Relaxed crystal structures

TiSn2As4 (I4/mmm), relaxed in r2SCAN+rVV10:
{"group": "I4/mmm", "cell": {"a": 4.189, "c": 17.948}, "sites": [["Ti", "2a", 0, 0, 0], ["Sn", "4e", 0, 0, 0.2988], ["As", "8g", 0, 0.5, 0.0924]]}

TiSn2As4 (R-3m), relaxed in r2SCAN+rVV10:
{"group": "R-3m", "cell": {"a": 3.721, "c": 37.687}, "sites": [["Ti", "3a", 0, 0, 0], ["Sn", "6c", 0, 0, 0.4263], ["As", "6c", 0, 0, 0.1458], ["As", "6c", 0, 0, 0.2936]]}

Zr2TiAs4 (R-3m), no spin, relaxed in r2SCAN+rVV10:
{"group": "R-3m", "cell": {"a": 3.757, "c": 35.924}, "sites": [["Ti", "3a", 0, 0, 0], ["Zr", "6c", 0, 0, 0.4211], ["As", "6c", 0, 0, 0.1302], ["As", "6c", 0, 0, 0.2932]]}

TiSn2As4 (P-3m1), relaxed in r2SCAN+rVV10:
{"group": "P-3m1", "cell": {"a": 3.943, "c": 13.311}, "sites": [["Ti", "1a", 0, 0, 0], ["As", "2d", "1/3", "2/3", 0.0989], ["Sn", "2d", "1/3", "2/3", 0.2932], ["As", "2d", "2/3", "1/3", 0.3872]]}

TiSn2As4 (P3m1), relaxed in r2SCAN+rVV10:
{"group": "P3m1", "cell": {"a": 3.892, "c": 127.975}, "sites": [["As", "1b", "1/3", "2/3", 0], ["Ti", "1a", 0, 0, 0.0106], ["As", "1c", "2/3", "1/3", 0.0214], ["Ti", "1b", "1/3", "2/3", 0.0317], ["As", "1a", 0, 0, 0.0435], ["Ti", "1b", "1/3", "2/3", 0.0552], ["As", "1c", "2/3", "1/3", 0.0656], ["Ti", "1a", 0, 0, 0.076], ["As", "1b", "1/3", "2/3", 0.0877], ["Ti", "1a", 0, 0, 0.0995], ["As", "1c", "2/3", "1/3", 0.1099], ["Ti", "1b", "1/3", "2/3", 0.1203], ["As", "1a", 0, 0, 0.132], ["Ti", "1b", "1/3", "2/3", 0.1437], ["As", "1c", "2/3", "1/3", 0.1541], ["Ti", "1a", 0, 0, 0.1645], ["As", "1b", "1/3", "2/3", 0.1761], ["Ti", "1a", 0, 0, 0.188], ["As", "1c", "2/3", "1/3", 0.198], ["Ti", "1b", "1/3", "2/3", 0.209], ["As", "1a", 0, 0, 0.2197], ["Ti", "1c", "2/3", "1/3", 0.2301], ["As", "1b", "1/3", "2/3", 0.2408], ["Sn", "1b", "1/3", "2/3", 0.261], ["As", "1a", 0, 0, 0.2716], ["Sn", "1c", "2/3", "1/3", 0.2893], ["As", "1b", "1/3", "2/3", 0.3013], ["Sn", "1a", 0, 0, 0.3163], ["As", "1c", "2/3", "1/3", 0.3291], ["Sn", "1b", "1/3", "2/3", 0.3428], ["As", "1a", 0, 0, 0.3562], ["Sn", "1c", "2/3", "1/3", 0.3694], ["As", "1b", "1/3", "2/3", 0.3829], ["Sn", "1a", 0, 0, 0.3961], ["As", "1c", "2/3", "1/3", 0.4096], ["Sn", "1b", "1/3", "2/3", 0.4228], ["As", "1a", 0, 0, 0.4362], ["Sn", "1c", "2/3", "1/3", 0.4495], ["As", "1b", "1/3", "2/3", 0.4629], ["Sn", "1a", 0, 0, 0.4761], ["As", "1c", "2/3", "1/3", 0.4895], ["Sn", "1b", "1/3", "2/3", 0.5028], ["As", "1a", 0, 0, 0.5162], ["Sn", "1c", "2/3", "1/3", 0.5295], ["As", "1b", "1/3", "2/3", 0.5428], ["Sn", "1a", 0, 0, 0.5561], ["As", "1c", "2/3", "1/3", 0.5694], ["Sn", "1b", "1/3", "2/3", 0.5828], ["As", "1a", 0, 0, 0.5961], ["Sn", "1c", "2/3", "1/3", 0.6095], ["As", "1b", "1/3", "2/3", 0.6227], ["Sn", "1a", 0, 0, 0.6361], ["As", "1c", "2/3", "1/3", 0.6493], ["Sn", "1b", "1/3", "2/3", 0.6628], ["As", "1a", 0, 0, 0.676], ["Sn", "1c", "2/3", "1/3", 0.6894], ["As", "1b", "1/3", "2/3", 0.7027], ["Sn", "1a", 0, 0, 0.7161], ["As", "1c", "2/3", "1/3", 0.7292], ["Sn", "1b", "1/3", "2/3", 0.743], ["As", "1a", 0, 0, 0.7554], ["Sn", "1c", "2/3", "1/3", 0.7698], ["As", "1b", "1/3", "2/3", 0.781], ["Sn", "1b", "1/3", "2/3", 0.8014], ["As", "1a", 0, 0, 0.8115], ["As", "1b", "1/3", "2/3", 0.8327], ["As", "1c", "2/3", "1/3", 0.8424], ["As", "1a", 0, 0, 0.8594], ["As", "1b", "1/3", "2/3", 0.8691], ["As", "1c", "2/3", "1/3", 0.886], ["As", "1a", 0, 0, 0.8956], ["As", "1b", "1/3", "2/3", 0.9125], ["As", "1c", "2/3", "1/3", 0.9222], ["As", "1a", 0, 0, 0.9392], ["As", "1b", "1/3", "2/3", 0.949], ["As", "1c", "2/3", "1/3", 0.9698], ["Sn", "1b", "1/3", "2/3", 0.9798]]}

TiSn2As4 (P21/m), relaxed in r2SCAN+rVV10:
{"group": "P2_1/m", "cell": {"a": 36.906, "b": 3.772, "c": 8.442, "beta": 89.8}, "sites": [["As", "2e", 0.0134, 0.25, 0.6435], ["As", "2e", 0.022, 0.25, 0.0401], ["Ti", "2e", 0.0417, 0.25, 0.3371], ["Ti", "2e", 0.0457, 0.75, 0.8337], ["As", "2e", 0.0662, 0.75, 0.5428], ["As", "2e", 0.0731, 0.75, 0.1438], ["As", "2e", 0.1027, 0.25, 0.8483], ["As", "2e", 0.1107, 0.25, 0.4557], ["Ti", "2e", 0.1262, 0.25, 0.1531], ["Ti", "2e", 0.1344, 0.75, 0.6623], ["As", "2e", 0.1543, 0.75, 0.9705], ["As", "2e", 0.156, 0.75, 0.3444], ["As", "2e", 0.1954, 0.25, 0.6348], ["As", "2e", 0.2316, 0.25, 0.1293], ["Sn", "2e", 0.2215, 0.75, 0.8475], ["Sn", "2e", 0.2297, 0.75, 0.3603], ["Sn", "2e", 0.3097, 0.25, 0.6259], ["Sn", "2e", 0.3038, 0.25, 0.1223], ["As", "2e", 0.306, 0.75, 0.8751], ["As", "2e", 0.3071, 0.75, 0.384], ["As", "2e", 0.3841, 0.25, 0.6282], ["As", "2e", 0.3838, 0.25, 0.1269], ["Sn", "2e", 0.3826, 0.75, 0.8768], ["Sn", "2e", 0.3838, 0.75, 0.3751], ["Sn", "2e", 0.4623, 0.25, 0.6256], ["Sn", "2e", 0.461, 0.25, 0.1242], ["As", "2e", 0.4613, 0.75, 0.8759], ["As", "2e", 0.4607, 0.75, 0.3755]]}

TiSnAs2 (P-3m1), no spin, relaxed in r2SCAN+rVV10:
{"group": "P-3m1", "cell": {"a": 3.814, "c": 19.463}, "sites": [["Ti", "1a", 0, 0, 0], ["As", "2d", "1/3", "2/3", 0.0734], ["Ti", "2d", "2/3", "1/3", 0.1423], ["As", "2c", 0, 0, 0.2209], ["Sn", "2d", "1/3", "2/3", 0.3222], ["As", "2d", "2/3", "1/3", 0.4092], ["Sn", "1b", 0, 0, 0.5]]}

TiSnAs2 (P-3m1), no spin, relaxed in r2SCAN+rVV10:
{"group": "P-3m1", "cell": {"a": 3.848, "c": 19.056}, "sites": [["Ti", "1a", 0, 0, 0], ["As", "2d", "1/3", "2/3", 0.0733], ["Ti", "2d", "2/3", "1/3", 0.1409], ["As", "2c", 0, 0, 0.2205], ["Sn", "2d", "2/3", "1/3", 0.3189], ["As", "2d", "1/3", "2/3", 0.4097], ["Sn", "1b", 0, 0, 0.5]]}

TiSn2As4 (P3m1), relaxed in r2SCAN+rVV10:
{"group": "P3m1", "cell": {"a": 3.88, "c": 115.723}, "sites": [["As", "1b", "1/3", "2/3", 0], ["Ti", "1a", 0, 0, 0.0117], ["As", "1c", "2/3", "1/3", 0.0238], ["Ti", "1b", "1/3", "2/3", 0.0352], ["As", "1a", 0, 0, 0.0483], ["Ti", "1b", "1/3", "2/3", 0.0612], ["As", "1c", "2/3", "1/3", 0.0728], ["Ti", "1a", 0, 0, 0.0843], ["As", "1b", "1/3", "2/3", 0.0973], ["Ti", "1a", 0, 0, 0.1103], ["As", "1c", "2/3", "1/3", 0.1219], ["Ti", "1b", "1/3", "2/3", 0.1334], ["As", "1a", 0, 0, 0.1464], ["Ti", "1b", "1/3", "2/3", 0.1594], ["As", "1c", "2/3", "1/3", 0.1709], ["Ti", "1a", 0, 0, 0.1825], ["As", "1b", "1/3", "2/3", 0.1955], ["Ti", "1a", 0, 0, 0.2085], ["As", "1c", "2/3", "1/3", 0.22], ["Ti", "1b", "1/3", "2/3", 0.2316], ["As", "1a", 0, 0, 0.2446], ["Sn", "1c", "2/3", "1/3", 0.2606], ["As", "1b", "1/3", "2/3", 0.276], ["Sn", "1a", 0, 0, 0.29], ["As", "1c", "2/3", "1/3", 0.306], ["Sn", "1b", "1/3", "2/3", 0.3198], ["As", "1a", 0, 0, 0.3354], ["Sn", "1c", "2/3", "1/3", 0.3496], ["As", "1b", "1/3", "2/3", 0.3647], ["Sn", "1a", 0, 0, 0.3793], ["As", "1c", "2/3", "1/3", 0.3942], ["Sn", "1b", "1/3", "2/3", 0.4089], ["As", "1a", 0, 0, 0.4237], ["Sn", "1c", "2/3", "1/3", 0.4385], ["As", "1b", "1/3", "2/3", 0.4533], ["Sn", "1a", 0, 0, 0.468], ["As", "1c", "2/3", "1/3", 0.4828], ["Sn", "1b", "1/3", "2/3", 0.4976], ["As", "1a", 0, 0, 0.5124], ["Sn", "1c", "2/3", "1/3", 0.5272], ["As", "1b", "1/3", "2/3", 0.5419], ["Sn", "1a", 0, 0, 0.5567], ["As", "1c", "2/3", "1/3", 0.5715], ["Sn", "1b", "1/3", "2/3", 0.5863], ["As", "1a", 0, 0, 0.6011], ["Sn", "1c", "2/3", "1/3", 0.6159], ["As", "1b", "1/3", "2/3", 0.6306], ["Sn", "1a", 0, 0, 0.6455], ["As", "1c", "2/3", "1/3", 0.66], ["Sn", "1b", "1/3", "2/3", 0.6751], ["As", "1a", 0, 0, 0.6896], ["Sn", "1c", "2/3", "1/3", 0.7047], ["As", "1b", "1/3", "2/3", 0.7194], ["Sn", "1a", 0, 0, 0.7342], ["As", "1c", "2/3", "1/3", 0.7496], ["Sn", "1b", "1/3", "2/3", 0.7637], ["As", "1a", 0, 0, 0.7806], ["Sn", "1c", "2/3", "1/3", 0.7937], ["As", "1b", "1/3", "2/3", 0.813], ["As", "1a", 0, 0, 0.8238], ["As", "1c", "2/3", "1/3", 0.8422], ["As", "1b", "1/3", "2/3", 0.8529], ["As", "1a", 0, 0, 0.8716], ["As", "1c", "2/3", "1/3", 0.8823], ["As", "1b", "1/3", "2/3", 0.9012], ["As", "1a", 0, 0, 0.9118], ["As", "1c", "2/3", "1/3", 0.9308], ["As", "1b", "1/3", "2/3", 0.9416], ["As", "1c", "2/3", "1/3", 0.9666], ["Sn", "1b", "1/3", "2/3", 0.9777]]}

TiSn2As4 (P-3m1), relaxed in r2SCAN+rVV10:
{"group": "P-3m1", "cell": {"a": 3.955, "c": 12.824}, "sites": [["Ti", "1a", 0, 0, 0], ["As", "2d", "1/3", "2/3", 0.101], ["As", "2d", "1/3", "2/3", 0.2889], ["Sn", "2d", "2/3", "1/3", 0.3964]]}

TiSn2As4 (I-4), relaxed in r2SCAN+rVV10:
{"group": "I-4", "cell": {"a": 5.708, "c": 11.346}, "sites": [["Ti", "2a", 0, 0, 0], ["Sn", "2b", 0, 0, 0.5], ["Sn", "2c", 0, 0.5, 0.25], ["As", "8g", 0.2735, 0.2057, 0.1367]]}

Sn3As4 (I-42m), no spin, relaxed in r2SCAN+rVV10:
{"group": "I-42m", "cell": {"a": 5.771, "c": 11.571}, "sites": [["Sn", "2a", 0, 0, 0], ["Sn", "4d", 0, 0.5, 0.25], ["As", "8i", 0.213, 0.213, 0.3927]]}

TiSn2As4 (C2/m), relaxed in r2SCAN+rVV10:
{"group": "C2/m", "cell": {"a": 81.483, "b": 3.899, "c": 5.816, "beta": 91.66}, "sites": [["Ti", "2a", 0, 0, 0], ["Ti", "2c", 0, 0, 0.5], ["Ti", "4i", 0.4618, 0, 0.481], ["Ti", "4i", 0.4617, 0, 0.9879], ["Sn", "4i", 0.0847, 0, 0.7623], ["Sn", "4i", 0.1358, 0, 0.7058], ["Sn", "4i", 0.187, 0, 0.7219], ["Sn", "4i", 0.2373, 0, 0.7446], ["Sn", "4i", 0.2876, 0, 0.7662], ["Sn", "4i", 0.3385, 0, 0.7915], ["As", "4i", 0.0264, 0, 0.2608], ["As", "4i", 0.0511, 0, 0.7716], ["As", "4i", 0.0834, 0, 0.2839], ["As", "4i", 0.132, 0, 0.2256], ["As", "4i", 0.185, 0, 0.2244], ["As", "4i", 0.2369, 0, 0.2447], ["As", "4i", 0.2887, 0, 0.2653], ["As", "4i", 0.3412, 0, 0.2766], ["As", "4i", 0.3883, 0, 0.7931], ["As", "4i", 0.3927, 0, 0.2127], ["As", "4i", 0.4358, 0, 0.7254], ["As", "4i", 0.4879, 0, 0.2451]]}
